Relaxed point defects in Hf6C5N (C2/m)

Each is one defect in a periodic cell, named by the atoms that it adds and removes. Nearby atoms may have rearranged, and its site needn't be the most stable one. Unless it was free, the lattice is the bulk crystal's, which may come from another functional.

One interstitial He atom (C20HeHf24N4), relaxed in r2SCAN with the lattice free:
49
Lattice="4.7341 4.9125 -5.3577 -9.4742 0.0124 10.7214 11.3542 9.8304 -0.0048" pbc="T T T"
Hf 5.661 6.551 -4.054
Hf 8.44 8.161 -4.102
C 6.621 8.188 -2.724
C 12.301 11.474 -2.726
N 9.366 9.992 -2.648
Hf 1.882 3.276 -1.379
Hf 4.726 4.909 -1.362
Hf 7.574 9.84 -1.379
Hf 10.39 11.474 -1.382
C 2.828 4.909 -0.034
C 5.686 6.56 -0.038
C 8.526 8.192 -0.035
C 8.509 11.476 -0.027
C 11.345 13.114 -0.038
Hf 0.941 4.922 1.299
Hf 3.778 6.56 1.319
Hf 6.62 8.19 1.295
Hf 9.472 9.828 1.302
Hf 6.652 11.417 1.279
Hf 9.459 13.104 1.309
N -0.947 4.922 2.65
C 1.874 6.57 2.642
C 4.722 8.202 2.648
N 7.565 9.831 2.636
C -0.943 1.642 2.651
C 7.616 13.097 2.658
Hf -2.834 1.654 3.991
Hf -0.003 3.278 3.989
Hf -2.858 4.916 3.995
Hf -0.001 6.567 3.983
Hf 2.821 8.201 3.986
Hf 5.655 9.831 3.99
C -1.897 3.289 5.324
C 0.939 4.916 5.326
C -1.913 6.569 5.329
C 0.944 8.186 5.278
C 3.772 9.844 5.329
C 6.612 11.483 5.328
Hf 1.947 9.891 6.615
Hf -3.786 3.285 6.676
Hf -0.952 4.917 6.661
Hf 4.727 11.485 6.674
He 0.823 8.411 7.416
C -5.693 3.285 8.009
N -2.852 4.92 8.004
C -0.026 6.519 8.012
Hf -1.892 6.577 9.332
Hf 0.953 8.176 9.43
C 1.878 9.838 10.687

Cu in place of one Hf atom (C30CuHf35N6), relaxed in r2SCAN:
72
Lattice="0 9.8078 0 -6.6071 -4.9039 -5.3389 -3.7711 0 10.6769" pbc="T T T"
Cu -5.926 -2.825 -3.952
Hf -5.658 -0.004 -4.013
Hf -5.652 3.3 -4.001
N -7.536 -0.008 -2.672
C -4.706 1.633 -2.665
C -7.529 3.275 -2.672
C -4.695 -1.602 -2.636
N -4.642 4.788 -2.579
Hf -6.586 -1.66 -1.361
Hf -6.575 4.913 -1.362
Hf -3.795 6.517 -1.372
Hf -3.774 -0.014 -1.334
Hf -6.589 1.636 -1.329
Hf -3.757 3.248 -1.325
C -8.486 -1.635 0.008
C -5.653 0 0.007
C -8.484 1.632 -0.005
C -2.799 1.62 0.022
C -5.653 3.258 0.009
C -8.483 4.899 0.006
C -2.829 4.906 0.007
C -5.656 6.534 -0.014
C -2.825 8.164 0.002
Hf -7.543 -3.272 1.332
Hf -4.705 -1.638 1.323
Hf -7.538 -0.01 1.328
Hf -1.823 0.014 1.319
Hf -4.708 1.628 1.34
Hf -7.543 3.272 1.333
Hf -1.867 3.262 1.334
Hf -4.696 4.894 1.321
Hf -1.882 6.549 1.315
C -9.426 -3.269 2.688
C -6.597 -1.639 2.661
N -3.775 -0.005 2.677
C -6.6 1.636 2.677
C -0.981 1.639 2.711
C -9.432 3.257 2.663
C -3.774 3.266 2.673
N -6.595 4.898 2.658
C -3.759 6.543 2.664
Hf -8.488 -1.665 4.038
Hf -5.662 -0.006 4.016
Hf -8.494 1.639 4.006
Hf -2.813 1.638 4.005
Hf -5.658 3.266 4.012
Hf -2.825 4.903 4.012
Hf -5.647 6.537 3.997
Hf -2.813 8.175 4.001
Hf -8.509 4.921 4.052
C -7.552 -0.015 5.341
C -10.374 1.64 5.336
C -4.715 1.63 5.344
C -7.55 3.276 5.342
C -4.704 4.897 5.336
C -7.474 6.527 5.29
C -4.707 8.174 5.335
Hf -6.648 -1.676 6.656
Hf -3.77 -0.008 6.67
Hf -6.596 1.63 6.689
Hf -3.776 3.268 6.679
Hf -6.637 4.911 6.671
Hf -3.772 6.539 6.663
N -5.654 -0.004 8.001
C -5.65 3.252 8.001
N -2.826 4.909 7.997
C -5.676 6.537 7.992
Hf -4.721 8.169 9.336
Hf -4.68 1.637 9.385
Hf -4.714 4.901 9.351
C -3.807 3.34 10.621
C -3.791 9.751 10.636

Cu in place of one C atom (C29CuHf36N6), relaxed in r2SCAN:
72
Lattice="0 9.8078 0 -6.6071 -4.9039 -5.3389 -3.7711 0 10.6769" pbc="T T T"
Hf -5.518 -3.267 -4.097
Hf -5.651 -0.01 -4.015
Hf -5.662 3.278 -4.008
Cu -7.546 -3.267 -2.668
C -4.712 -1.632 -2.672
N -7.547 0.023 -2.668
C -4.714 1.64 -2.671
C -7.546 3.265 -2.669
N -4.703 4.897 -2.673
Hf -3.766 0.014 -1.354
Hf -3.761 3.259 -1.355
Hf -6.608 1.639 -1.338
Hf -3.783 6.544 -1.343
Hf -6.535 -1.518 -1.237
Hf -6.54 4.792 -1.231
C -5.659 -3.268 0.002
C -8.493 -1.63 0.007
C -5.655 0.01 0.008
C -8.488 1.635 0.004
C -2.826 1.636 0
C -5.655 3.267 0.011
C -8.491 4.901 0.007
C -2.831 4.914 -0.006
C -2.83 8.17 -0.009
Hf -1.946 -0.112 1.233
Hf -1.951 3.386 1.239
Hf -7.555 -3.261 1.319
Hf -7.557 0.016 1.344
Hf -4.703 1.64 1.345
Hf -7.562 3.25 1.345
Hf -1.877 6.543 1.34
Hf -4.725 -1.645 1.358
Hf -4.72 4.917 1.356
C -9.432 -3.265 2.67
C -6.603 -1.636 2.676
N -9.432 -0.001 2.67
N -3.783 -0.007 2.675
C -6.604 1.638 2.672
C -9.432 3.268 2.67
C -3.774 3.272 2.674
N -6.598 4.904 2.678
C -3.771 6.544 2.673
Hf -8.482 -1.628 3.988
Hf -5.686 -0.011 4.011
Hf -8.48 1.642 4.013
Hf -5.678 3.282 4.002
Hf -8.486 4.895 3.99
Hf -2.834 4.894 4.017
Hf -5.647 6.547 4.009
Hf -2.824 8.182 4.01
Hf -2.967 1.637 4.1
C -10.371 -1.631 5.334
C -7.545 0.007 5.34
C -10.376 1.635 5.336
C -7.544 3.268 5.339
C -10.374 4.901 5.333
C -4.712 4.911 5.339
C -7.533 6.539 5.329
C -4.713 8.172 5.34
C -4.724 1.635 5.35
Hf -6.579 -1.622 6.677
Hf -3.771 -0.008 6.69
Hf -6.61 1.643 6.67
Hf -3.775 3.276 6.691
Hf -6.571 4.893 6.668
Hf -3.776 6.546 6.666
N -5.658 0 8.001
C -5.654 3.268 8.003
C -5.653 6.542 8.006
Hf -4.699 4.92 9.335
Hf -4.695 8.154 9.334
Hf -4.702 1.642 9.36

Cu in place of one N atom (C30CuHf36N5), relaxed in r2SCAN:
72
Lattice="0 9.8078 0 -6.6071 -4.9039 -5.3389 -3.7711 0 10.6769" pbc="T T T"
Hf -5.52 0.002 -4.106
Hf -5.667 -3.249 -4.009
Hf -5.667 3.253 -4.009
C -7.546 -3.28 -2.668
C -4.704 -1.643 -2.674
Cu -7.546 0.002 -2.668
C -4.704 1.647 -2.674
C -7.546 3.284 -2.668
N -4.709 4.906 -2.672
Hf -3.761 3.283 -1.358
Hf -3.762 6.529 -1.358
Hf -3.799 0.002 -1.343
Hf -6.617 4.906 -1.328
Hf -6.533 -1.749 -1.229
Hf -6.533 1.753 -1.229
C -8.496 -1.64 0.019
C -2.832 -1.62 -0.009
C -5.653 0.002 0.01
C -8.495 1.644 0.019
C -2.832 1.624 -0.009
C -5.654 3.284 0.011
C -8.488 4.906 0.006
C -2.832 4.906 -0.008
C -5.654 6.528 0.011
Hf -1.952 3.155 1.231
Hf -1.952 6.657 1.231
Hf -7.548 0.002 1.318
Hf -1.869 0.002 1.33
Hf -4.687 4.906 1.345
Hf -7.557 -3.28 1.351
Hf -4.724 -1.621 1.36
Hf -4.724 1.625 1.36
Hf -7.557 3.284 1.351
C -9.432 -3.266 2.67
C -6.6 -1.636 2.678
N -9.432 0.002 2.67
N -3.776 0.002 2.674
C -6.6 1.64 2.678
C -9.432 3.27 2.67
C -3.781 3.261 2.676
N -6.605 4.906 2.677
C -3.781 6.551 2.676
Hf -8.483 -1.646 3.987
Hf -5.65 0.002 4.009
Hf -8.483 1.65 3.987
Hf -2.819 1.655 4.01
Hf -5.677 3.253 4.005
Hf -8.491 4.906 4.02
Hf -5.677 6.558 4.005
Hf -2.819 8.157 4.011
Hf -2.965 4.906 4.108
C -10.369 -1.64 5.322
C -4.713 -1.626 5.341
C -7.53 0.002 5.325
C -10.369 1.644 5.322
C -4.713 1.63 5.341
C -7.544 3.278 5.338
C -7.544 6.534 5.338
C -4.727 4.906 5.354
Hf -6.579 -1.651 6.673
Hf -3.766 0.002 6.659
Hf -6.58 1.654 6.673
Hf -3.774 3.258 6.692
Hf -6.607 4.906 6.67
Hf -3.774 6.554 6.692
N -5.652 0.002 8.002
C -5.657 3.268 8.001
C -5.657 6.544 8.001
Hf -4.7 1.624 9.328
Hf -4.7 8.188 9.328
Hf -4.709 4.906 9.361
C -3.769 0.002 10.673

Ca in place of one Hf atom (C30CaHf35N6), relaxed in r2SCAN:
72
Lattice="0 9.8078 0 -6.6071 -4.9039 -5.3389 -3.7711 0 10.6769" pbc="T T T"
Ca -5.648 -3.296 -3.986
Hf -5.661 -0.01 -4.012
Hf -5.668 3.267 -4.011
N -7.545 -0.001 -2.668
C -4.717 1.643 -2.667
C -7.546 3.266 -2.669
C -4.68 -1.572 -2.612
N -4.677 4.833 -2.608
Hf -6.601 -1.64 -1.338
Hf -3.773 0.01 -1.321
Hf -6.6 1.64 -1.331
Hf -3.77 3.268 -1.331
Hf -6.613 4.909 -1.331
Hf -3.781 6.546 -1.339
C -5.664 -3.268 -0.001
C -5.662 0.007 0.008
C -8.491 1.634 -0.004
C -2.819 1.633 0.017
C -5.662 3.268 0.007
C -2.833 4.909 0.004
C -2.832 8.171 0.007
Hf -7.551 -3.265 1.332
Hf -4.717 -1.634 1.33
Hf -7.544 -0.002 1.326
Hf -1.874 0.001 1.327
Hf -4.717 1.639 1.335
Hf -7.551 3.269 1.332
Hf -1.874 3.262 1.335
Hf -4.707 4.902 1.323
Hf -1.888 6.543 1.325
C -9.435 -3.265 2.671
C -6.6 -1.635 2.66
N -3.783 -0.002 2.675
C -6.607 1.639 2.672
C -1.02 1.639 2.732
C -3.782 3.27 2.674
N -6.602 4.901 2.659
C -3.763 6.543 2.662
Hf -8.492 -1.645 4.015
Hf -5.667 -0.001 4.011
Hf -8.495 1.636 4.004
Hf -2.838 1.64 4.015
Hf -5.661 3.267 4.006
Hf -8.5 4.905 4.014
Hf -2.833 4.903 4.012
Hf -5.648 6.541 3.995
Hf -2.825 8.172 4.006
C -4.71 -1.63 5.333
C -7.551 -0.002 5.336
C -4.727 1.634 5.345
C -7.552 3.27 5.334
C -1.889 3.274 5.348
C -4.709 4.901 5.334
C -7.471 6.536 5.278
C -1.888 9.805 5.347
Hf -6.614 -1.64 6.665
Hf -3.773 -0.002 6.667
Hf -6.608 1.638 6.678
Hf -3.779 3.269 6.674
Hf -6.606 4.906 6.658
Hf -3.774 6.542 6.664
N -5.66 0.003 7.999
C -5.661 3.264 7.999
N -2.83 4.91 7.998
C -5.67 6.543 7.991
C -2.829 8.163 7.999
Hf -4.726 4.912 9.342
Hf -4.721 8.165 9.335
Hf -4.704 1.641 9.357
C -3.808 3.334 10.624
C -3.81 9.741 10.62
C -3.773 6.538 10.673

Ca in place of one C atom (C29CaHf36N6), relaxed in r2SCAN:
72
Lattice="0 9.8078 0 -6.6071 -4.9039 -5.3389 -3.7711 0 10.6769" pbc="T T T"
Hf -5.675 3.242 -4.008
Hf -5.625 0.121 -3.94
Hf -5.42 -3.522 -3.648
C -7.504 -3.232 -2.712
C -4.714 -1.639 -2.652
C -4.733 1.631 -2.685
C -7.541 3.284 -2.658
N -4.649 4.819 -2.566
Hf -6.608 -1.633 -1.332
Hf -3.84 -0.026 -1.307
Hf -6.616 1.664 -1.317
Hf -3.741 3.263 -1.303
Hf -6.633 4.874 -1.265
Hf -3.738 6.57 -1.239
C -5.667 -3.256 0.026
C -2.82 -1.611 0.016
C -5.655 0.016 0.005
C 0 0.055 0
C -2.749 1.665 -0.002
Ca 0 2.546 0
C -5.659 3.281 0.014
C -2.817 4.917 0.024
C 0 6.562 0
Hf -7.546 -3.257 1.308
Hf -4.702 -1.614 1.337
Hf -7.536 0.039 1.29
Hf -1.853 0.038 1.314
Hf -4.741 1.648 1.325
Hf -7.55 3.277 1.34
Hf -4.757 4.948 1.345
Hf -1.895 6.564 1.349
Hf -2.083 3.363 1.492
C -6.59 -1.607 2.65
N -9.424 0.021 2.651
N -3.768 0.017 2.667
C -6.595 1.665 2.658
C -3.789 3.297 2.688
N -6.61 4.921 2.671
N -0.954 4.925 2.687
C -3.783 6.569 2.68
Hf -8.296 -1.541 3.846
Hf -5.621 0.044 3.993
Hf -2.832 1.647 4.03
Hf -8.483 1.66 3.99
Hf -5.676 3.29 4.001
Hf -8.526 4.942 4.024
Hf -2.843 4.943 4.048
Hf -5.637 6.551 4.013
Hf -2.828 8.181 3.998
C -7.629 -3.238 5.34
C -4.72 -1.623 5.324
C -7.561 0.013 5.314
C -1.886 0.017 5.338
C -4.712 1.647 5.312
C -7.558 3.293 5.322
C -1.886 3.287 5.338
C -4.724 4.92 5.333
C -1.886 6.554 5.338
Hf -6.637 -1.641 6.641
Hf -3.745 -0.03 6.603
Hf -6.64 1.666 6.577
Hf -6.539 4.878 6.645
Hf -3.771 3.271 6.67
Hf -3.763 6.568 6.655
N -5.729 -0.085 7.904
C -2.874 1.672 8.05
C -5.664 3.265 7.99
C -5.645 6.535 8.023
C -2.837 8.188 7.996
Hf -4.958 1.382 8.986
Hf -4.753 5.025 9.278
Hf -4.703 8.146 9.346

Ca in place of one N atom (C30CaHf36N5), relaxed in r2SCAN:
72
Lattice="0 9.8078 0 -6.6071 -4.9039 -5.3389 -3.7711 0 10.6769" pbc="T T T"
Hf -5.502 -0.061 -4.128
Hf -5.657 -3.28 -4.024
Hf -5.686 3.218 -4.002
C -7.542 -3.308 -2.669
C -4.709 -1.649 -2.692
C -4.744 1.638 -2.668
C -7.542 3.209 -2.669
N -4.717 4.899 -2.674
Hf -3.803 0.015 -1.364
Hf -3.785 6.525 -1.416
Hf -6.535 -1.769 -1.265
Hf -3.71 3.3 -1.345
Hf -6.608 4.92 -1.324
Hf -6.344 1.877 -1.045
C -2.874 -1.559 -0.092
C -5.647 0.008 0.007
C -8.456 1.603 -0.042
C -2.807 1.632 0.008
C -8.476 4.892 0.007
C -2.818 4.914 -0.012
C -5.659 6.537 -0.008
C -0.014 6.527 -0.002
C -5.583 3.353 0.088
Hf -2.051 6.772 1.003
Hf -1.907 3.14 1.243
Hf -7.552 -3.284 1.347
Hf -4.748 -1.611 1.343
Hf -7.546 -0.002 1.301
Hf -1.861 0.014 1.32
Hf -4.679 1.622 1.412
Hf -7.548 3.301 1.384
Hf -4.649 4.923 1.364
C -9.427 -3.282 2.665
C -6.585 -1.651 2.67
N -9.43 -0.014 2.668
N -3.768 -0.008 2.677
C -6.6 1.626 2.684
C -9.427 3.252 2.659
C -3.768 3.259 2.699
N -6.605 4.894 2.678
C -3.697 6.523 2.674
Ca -1.148 5.522 2.844
Hf -8.482 -1.664 3.973
Hf -5.647 -0.021 4.008
Hf -8.482 1.631 3.984
Hf -2.818 1.626 4.018
Hf -5.709 3.213 4.022
Hf -8.493 4.893 4.02
Hf -5.691 6.549 3.999
Hf -2.799 8.13 4.004
Hf -3.109 4.804 4.211
C -10.362 -1.652 5.313
C -7.538 -0.023 5.324
C -4.72 1.605 5.346
C -7.556 3.255 5.342
C -7.539 6.515 5.328
C -4.703 8.162 5.332
C -1.893 3.257 5.351
C -4.775 4.872 5.386
Hf -3.761 -0.012 6.649
Hf -6.575 -1.672 6.653
Hf -6.585 1.634 6.675
Hf -3.783 3.219 6.719
Hf -6.625 4.883 6.673
Hf -3.781 6.546 6.7
N -5.653 -0.008 7.991
C -5.661 3.253 8.001
C -5.65 6.533 7.979
Hf -4.692 1.616 9.326
Hf -4.701 4.898 9.348
Hf -4.694 8.209 9.278
C -3.771 9.797 10.664

P in place of one Hf atom (C30Hf35N6P), relaxed in r2SCAN:
72
Lattice="0 9.8078 0 -6.6071 -4.9039 -5.3389 -3.7711 0 10.6769" pbc="T T T"
P -5.398 -2.775 -4.218
Hf -5.646 0.053 -4.012
Hf -5.663 3.318 -3.994
C -4.75 -1.698 -2.782
C -4.718 1.632 -2.663
C -7.545 3.276 -2.677
N -4.646 4.803 -2.579
Hf -6.596 4.917 -1.359
Hf -6.645 -1.668 -1.348
Hf -3.781 -0.008 -1.322
Hf -6.603 1.633 -1.331
Hf -3.757 3.239 -1.308
Hf -3.792 6.485 -1.346
C -5.659 -0.015 -0.017
C -2.816 1.602 0.006
C -5.663 3.26 0.012
C -2.813 4.885 0.014
C -5.662 6.529 -0.018
C -0.007 6.53 0.002
C -2.849 8.157 -0.017
Hf -7.555 -3.279 1.335
Hf -4.721 -1.646 1.312
Hf -7.547 -0.006 1.318
Hf -1.848 0.007 1.329
Hf -4.727 1.629 1.34
Hf -7.555 3.263 1.323
Hf -4.715 4.889 1.329
Hf -1.892 6.534 1.332
Hf -1.893 3.232 1.376
C -9.436 -3.269 2.677
C -6.604 -1.639 2.66
N -3.786 -0.006 2.675
C -6.608 1.636 2.669
C -1.027 1.643 2.726
C -3.789 3.267 2.672
N -6.612 4.914 2.679
N -0.945 4.895 2.67
C -3.79 6.54 2.678
Hf -8.469 -1.615 3.974
Hf -5.666 0.007 4.005
Hf -8.489 1.646 4.005
Hf -2.85 1.631 4.019
Hf -5.674 3.28 4.014
Hf -8.546 4.887 4.018
Hf -2.845 4.904 4.017
Hf -5.657 6.553 4.004
Hf -2.826 8.173 4.001
C -4.717 -1.636 5.336
C -7.54 0.02 5.334
C -4.725 1.637 5.346
C -7.557 3.289 5.349
C -1.896 3.273 5.346
C -4.742 4.912 5.342
C -1.887 6.535 5.334
C -1.89 9.8 5.344
C -7.64 -3.214 5.407
C -10.288 -1.692 5.405
Hf -6.571 -1.611 6.667
Hf -3.766 -0.007 6.663
Hf -6.605 1.642 6.678
Hf -3.781 3.26 6.681
Hf -6.629 4.888 6.705
Hf -3.779 6.533 6.669
N -5.666 -0.005 8.002
C -5.645 3.257 8.027
N -2.831 4.902 8.007
C -5.657 6.518 8.014
C -2.828 8.162 8.003
Hf -4.732 8.141 9.344
Hf -4.703 1.585 9.354
Hf -4.713 4.897 9.358
C -3.81 9.744 10.61

P in place of one C atom (C29Hf36N6P), relaxed in r2SCAN:
72
Lattice="0 9.8078 0 -6.6071 -4.9039 -5.3389 -3.7711 0 10.6769" pbc="T T T"
Hf -5.551 -3.258 -4.086
Hf -5.652 0.004 -4.016
Hf -5.658 3.267 -4.01
P -7.547 -3.267 -2.669
C -4.705 -1.625 -2.674
N -7.546 0.024 -2.668
C -4.717 1.638 -2.671
C -7.547 3.256 -2.669
N -4.699 4.894 -2.674
Hf -6.543 -1.548 -1.25
Hf -3.769 0.01 -1.343
Hf -6.603 1.639 -1.331
Hf -3.764 3.261 -1.348
Hf -3.773 6.542 -1.344
Hf -6.561 4.813 -1.245
C -8.495 -1.626 0.015
C -5.649 0.02 0.019
C -8.49 1.635 0.006
C -2.833 1.637 -0.012
C -5.651 3.253 0.019
C -8.493 4.897 0.017
C -2.837 4.923 -0.017
C -5.653 6.541 0.014
C -2.834 8.157 -0.017
Hf -1.925 -0.091 1.247
Hf -7.553 -3.263 1.338
Hf -4.721 -1.643 1.35
Hf -7.549 0.011 1.343
Hf -4.713 1.638 1.346
Hf -7.557 3.255 1.346
Hf -1.943 3.357 1.252
Hf -4.717 4.914 1.345
Hf -1.882 6.543 1.333
C -9.432 -3.265 2.67
C -6.602 -1.634 2.675
N -9.432 0.002 2.67
N -3.787 -0.01 2.676
C -6.605 1.638 2.674
C -9.432 3.267 2.67
C -3.781 3.279 2.676
N -6.601 4.904 2.675
C -3.769 6.542 2.673
Hf -8.482 -1.63 3.994
Hf -5.676 -0.005 4.016
Hf -8.484 1.641 4.012
Hf -5.67 3.277 4.009
Hf -8.488 4.899 3.999
Hf -2.834 4.908 4.018
Hf -5.647 6.546 4.008
Hf -2.828 8.171 4.012
Hf -2.935 1.645 4.088
C -10.369 -1.626 5.325
C -7.544 0.005 5.338
C -10.374 1.635 5.334
C -7.544 3.27 5.338
C -10.372 4.897 5.323
C -4.713 4.909 5.341
C -7.521 6.54 5.32
C -4.713 8.174 5.341
C -4.736 1.636 5.359
Hf -6.587 -1.627 6.67
Hf -3.769 -0.005 6.68
Hf -6.61 1.642 6.671
Hf -3.775 3.274 6.685
Hf -6.58 4.899 6.664
Hf -3.772 6.545 6.667
N -5.656 0 8.004
C -5.655 3.27 8.004
C -5.652 6.542 8.005
Hf -4.704 1.641 9.341
Hf -4.708 4.915 9.336
Hf -4.7 8.159 9.333

P in place of one N atom (C30Hf36N5P), relaxed in r2SCAN:
72
Lattice="0 9.8078 0 -6.6071 -4.9039 -5.3389 -3.7711 0 10.6769" pbc="T T T"
Hf -5.558 0.002 -4.084
Hf -5.66 -3.266 -4.011
Hf -5.66 3.27 -4.011
C -7.546 -3.29 -2.668
C -4.693 -1.65 -2.675
P -7.547 0.002 -2.669
C -4.693 1.654 -2.675
C -7.546 3.293 -2.668
N -4.715 4.906 -2.675
Hf -6.554 -1.722 -1.26
Hf -3.781 0.002 -1.337
Hf -6.554 1.725 -1.26
Hf -3.764 3.275 -1.346
Hf -6.613 4.906 -1.326
Hf -3.764 6.537 -1.346
C -8.492 -4.902 0.005
C -8.499 -1.646 0.027
C -2.839 -1.609 -0.021
C -5.647 0.002 0.023
C -2.839 1.613 -0.021
C -8.499 1.65 0.027
C -5.647 3.295 0.023
C -2.839 4.906 -0.021
C -5.647 6.517 0.023
Hf -7.555 -3.27 1.346
Hf -4.722 -1.629 1.348
Hf -7.543 0.002 1.333
Hf -1.872 0.002 1.329
Hf -4.722 1.633 1.348
Hf -1.932 3.182 1.262
Hf -7.555 3.274 1.346
Hf -4.705 4.906 1.339
Hf -1.932 6.629 1.262
C -9.432 -3.271 2.67
C -6.604 -1.634 2.674
N -9.432 0.002 2.67
N -3.77 0.002 2.678
C -6.604 1.638 2.674
C -9.432 3.275 2.67
C -3.793 3.253 2.677
N -6.606 4.906 2.676
C -3.793 6.559 2.677
Hf -8.484 -1.644 3.997
Hf -5.655 0.002 4.012
Hf -8.484 1.648 3.997
Hf -2.826 1.638 4.013
Hf -5.665 3.26 4.009
Hf -8.493 4.906 4.014
Hf -5.665 6.551 4.009
Hf -2.826 8.174 4.013
Hf -2.928 4.906 4.086
C -10.365 -1.646 5.313
C -4.713 -1.629 5.341
C -7.514 0.002 5.318
C -4.713 1.633 5.341
C -10.365 1.65 5.313
C -7.544 3.274 5.338
C -10.372 4.906 5.335
C -7.544 6.537 5.338
C -4.743 4.906 5.361
Hf -6.591 -1.643 6.67
Hf -3.764 0.002 6.665
Hf -6.591 1.647 6.67
Hf -3.773 3.26 6.682
Hf -6.602 4.906 6.667
Hf -3.773 6.552 6.682
N -5.651 0.002 8.002
C -5.653 3.27 8.005
C -5.653 6.542 8.005
Hf -4.702 1.634 9.333
Hf -4.714 4.906 9.346
Hf -4.702 8.178 9.333

Mo in place of one Hf atom (C30Hf35MoN6), relaxed in r2SCAN:
72
Lattice="0 9.8078 0 -6.6071 -4.9039 -5.3389 -3.7711 0 10.6769" pbc="T T T"
C -6.608 -1.632 -5.334
C -6.608 1.632 -5.334
C -6.603 4.904 -5.323
Hf -5.658 -3.286 -3.982
Hf -5.661 0 -4.009
Hf -5.658 3.286 -3.982
C -7.552 -3.287 -2.651
C -4.724 -1.652 -2.666
N -7.55 0 -2.667
C -4.724 1.652 -2.666
C -7.552 3.287 -2.651
N -4.685 4.904 -2.689
Hf -6.607 -1.66 -1.33
Hf -3.777 0 -1.321
Hf -6.607 1.66 -1.33
Hf -3.786 3.286 -1.343
Mo -6.72 4.904 -1.25
Hf -3.786 6.522 -1.343
C -8.489 -1.641 -0.004
C -2.831 -1.634 -0.001
C -5.661 0 -0.006
C -8.489 1.641 -0.004
C -2.831 1.634 -0.001
C -5.68 3.289 -0.008
C -8.469 4.904 -0.021
C -2.84 4.904 -0.003
C -5.68 6.519 -0.008
Hf -7.546 -3.267 1.324
Hf -4.733 -1.657 1.308
Hf -7.544 0 1.322
Hf -1.876 0 1.348
Hf -4.733 1.657 1.308
Hf -1.88 3.246 1.343
Hf -7.546 3.267 1.324
Hf -4.726 4.904 1.31
Hf -1.88 6.561 1.343
C -9.433 -3.266 2.673
C -6.604 -1.635 2.669
N -3.768 0 2.667
C -6.604 1.635 2.669
C -9.433 3.266 2.673
C -3.775 3.269 2.667
N -6.608 4.904 2.656
C -3.775 6.538 2.667
Hf -8.488 -1.645 4.007
Hf -5.663 0 3.998
Hf -8.488 1.645 4.007
Hf -2.82 1.639 3.998
Hf -5.65 3.261 4.006
Hf -8.493 4.904 4.013
Hf -2.831 4.904 3.998
Hf -5.65 6.547 4.006
Hf -2.82 8.168 3.998
C -7.548 -3.27 5.336
C -4.719 -1.636 5.334
C -7.545 0 5.345
C -4.719 1.636 5.334
C -7.548 3.27 5.336
C -4.715 4.904 5.337
Hf -3.736 0 6.644
Hf -6.598 -1.633 6.669
Hf -6.598 1.633 6.669
Hf -3.768 3.266 6.668
Hf -6.59 4.904 6.66
Hf -3.768 6.542 6.668
N -5.662 0 8.01
C -5.654 3.264 8.011
N -2.829 4.904 8.004
C -5.654 6.544 8.011
Hf -4.712 1.637 9.344
Hf -4.712 8.17 9.344
Hf -4.717 4.904 9.359

Mo in place of one C atom (C29Hf36MoN6), relaxed in r2SCAN:
72
Lattice="0 9.8078 0 -6.6071 -4.9039 -5.3389 -3.7711 0 10.6769" pbc="T T T"
Hf -5.647 0.023 -3.988
Hf -5.681 3.249 -4.004
Hf -5.585 -3.453 -3.604
N -7.546 -0.002 -2.662
C -4.752 1.628 -2.689
C -7.551 3.269 -2.653
C -7.568 -3.291 -2.586
C -4.705 -1.648 -2.607
N -4.677 4.822 -2.571
Hf -6.618 -1.629 -1.293
Hf -3.844 -0.027 -1.314
Hf -6.616 1.652 -1.333
Hf -3.798 3.26 -1.32
Hf -6.65 4.874 -1.24
Hf -3.732 6.55 -1.248
C -8.503 -4.892 0.035
C -8.494 -1.613 0.007
C -5.666 0.009 0
C -0.011 0.104 0.016
C -2.876 1.612 0.005
C -5.664 3.273 0.021
C -2.813 4.892 0.017
C -5.657 6.539 0.041
C -2.814 8.179 0.013
Hf -7.54 -3.253 1.334
Hf -4.687 -1.635 1.333
Hf -1.879 0.015 1.332
Hf -7.515 0.066 1.265
Hf -4.717 1.655 1.332
Hf -4.708 4.913 1.345
Hf -1.877 6.536 1.345
Hf -1.905 3.248 1.358
Hf -7.552 3.287 1.353
C -6.51 -1.599 2.604
N -9.413 0.063 2.613
N -3.762 0.018 2.676
C -6.596 1.678 2.663
C -3.753 3.28 2.669
N -6.607 4.928 2.679
C -3.767 6.551 2.679
Hf -8.246 -1.398 3.763
Hf -5.597 0.059 4.001
Hf -8.487 1.701 3.992
Hf -2.827 1.659 4.03
Hf -5.662 3.301 3.999
Hf -2.836 4.92 4.014
Hf -8.53 4.966 4.034
Hf -5.645 6.563 4.005
Hf -2.828 8.175 4.013
Mo -9.928 -2.342 5.1
C -7.643 -3.207 5.342
C -4.714 -1.613 5.336
C -7.514 0.046 5.314
C -10.376 1.648 5.333
C -4.716 1.661 5.336
C -7.564 3.303 5.323
C -4.735 4.931 5.338
C -1.888 6.558 5.333
Hf -6.642 -1.638 6.649
Hf -6.656 1.666 6.595
Hf -3.769 -0.003 6.651
Hf -3.787 3.28 6.665
Hf -6.583 4.909 6.664
Hf -3.778 6.564 6.665
N -5.732 -0.065 7.939
C -5.711 3.277 7.964
C -5.643 6.531 8.029
C -2.843 8.199 8.01
C -2.871 1.713 8.072
Hf -5.02 1.492 9.12
Hf -4.729 4.918 9.325
Hf -4.715 8.158 9.345
